Relaxed structures: Fm-3m Cu(100) on Pnnm CrB4(101)

5 cells of Cu(100) on 1 of CrB4(101), with [031] along [010]; the film is strained by −2.6% and −3.4% in the plane and +3.6% along its normal. The learned potential PET-MAD placed the film on the substrate, for up to three pairs of terminations. DFT then relaxed up to 6 Å on each side of the interface, with the rest of the substrate held and the rest of the film rigid, and the same atoms of each slab alone.

The interface (B40Cr10Cu35), relaxed in r2SCAN+rVV10:
85
Lattice="5.4516 0 0 0 5.4993 0 0 0 38.4" pbc="T T F"
B 4.511 2.125 7.57
B 3.671 4.875 7.572
B 0.681 2.382 7.737
B 2.052 5.134 7.739
Cr 0 0.33 8.05
Cr 2.732 3.079 8.047
B 3.453 0.982 8.252
B 4.728 3.733 8.252
B 1.755 1.247 8.417
B 0.976 3.998 8.419
B 4.465 0.709 9.819
B 3.715 3.457 9.818
B 0.707 1 9.989
B 2.022 3.751 9.99
Cr 2.728 1.657 10.403
Cr 5.451 4.406 10.404
B 4.739 2.298 10.784
B 3.438 5.049 10.784
B 0.983 2.567 10.934
B 1.743 5.315 10.933
B 3.708 2.036 12.254
B 4.47 4.786 12.254
B 2.009 2.287 12.405
B 0.717 5.036 12.405
Cr 2.726 0.194 12.803
Cr 0 2.944 12.803
B 4.734 0.851 13.2
B 3.443 3.601 13.2
B 0.982 1.102 13.352
B 1.744 3.852 13.352
B 3.708 0.569 14.691
B 4.467 3.321 14.691
B 2.01 0.826 14.842
B 0.714 3.574 14.839
Cr 0.001 1.482 15.225
Cr 2.72 4.223 15.217
B 3.435 2.137 15.617
B 4.735 4.887 15.622
B 1.734 2.41 15.796
B 0.985 5.153 15.791
B 4.465 1.847 17.148
B 3.703 4.599 17.162
B 0.721 2.115 17.322
B 2.003 4.864 17.283
Cr 5.444 0.036 17.604
Cr 2.739 2.778 17.623
B 3.398 0.668 17.939
B 4.784 3.424 17.943
B 1.743 0.962 18.223
B 0.975 3.739 18.229
Cu 5.241 2.161 19.843
Cu 4.148 4.37 19.783
Cu 3.065 1.098 19.953
Cu 1.973 3.273 20.041
Cu 0.899 5.465 19.982
Cu 4.699 0.519 21.758
Cu 1.419 1.62 21.822
Cu 3.632 2.732 21.78
Cu 0.327 3.819 21.798
Cu 2.541 4.931 21.797
Cu 3.074 1.081 23.641
Cu 1.979 3.275 23.641
Cu 4.157 4.377 23.645
Cu 0.884 5.468 23.64
Cu 5.245 2.168 23.651
Cu 4.703 0.524 25.491
Cu 1.432 1.624 25.491
Cu 3.613 2.724 25.491
Cu 0.342 3.824 25.491
Cu 2.523 4.923 25.491
Cu 3.068 1.075 27.315
Cu 5.248 2.175 27.315
Cu 1.978 3.275 27.315
Cu 4.158 4.375 27.315
Cu 0.887 5.474 27.315
Cu 4.702 0.523 29.151
Cu 1.431 1.623 29.151
Cu 3.611 2.723 29.151
Cu 0.34 3.823 29.151
Cu 2.521 4.923 29.151
Cu 3.066 1.073 30.94
Cu 5.246 2.173 30.94
Cu 1.975 3.273 30.94
Cu 4.156 4.373 30.94
Cu 0.885 5.473 30.94

The strained slab of Fm-3m Cu(100) alone (Cu35), relaxed in r2SCAN+rVV10:
35
Lattice="5.4516 0 0 0 5.4993 0 0 0 24" pbc="T T F"
Cu 3.043 1.078 6.5
Cu 5.223 2.177 6.5
Cu 1.953 3.276 6.5
Cu 4.133 4.377 6.5
Cu 0.863 5.477 6.5
Cu 4.679 0.528 8.305
Cu 1.407 1.628 8.305
Cu 3.588 2.728 8.305
Cu 0.317 3.828 8.305
Cu 2.498 4.928 8.305
Cu 3.043 1.078 10.155
Cu 5.224 2.178 10.155
Cu 1.953 3.278 10.155
Cu 4.133 4.377 10.155
Cu 0.863 5.477 10.155
Cu 4.679 0.528 12.002
Cu 1.408 1.627 12.002
Cu 3.589 2.727 12.002
Cu 0.318 3.827 12.002
Cu 2.499 4.927 12.002
Cu 3.044 1.079 13.825
Cu 5.224 2.179 13.825
Cu 1.954 3.278 13.825
Cu 4.134 4.378 13.825
Cu 0.863 5.478 13.825
Cu 4.678 0.527 15.661
Cu 1.407 1.627 15.661
Cu 3.588 2.727 15.661
Cu 0.317 3.826 15.661
Cu 2.497 4.926 15.661
Cu 3.042 1.077 17.451
Cu 5.222 2.177 17.451
Cu 1.951 3.277 17.451
Cu 4.132 4.377 17.451
Cu 0.861 5.476 17.451
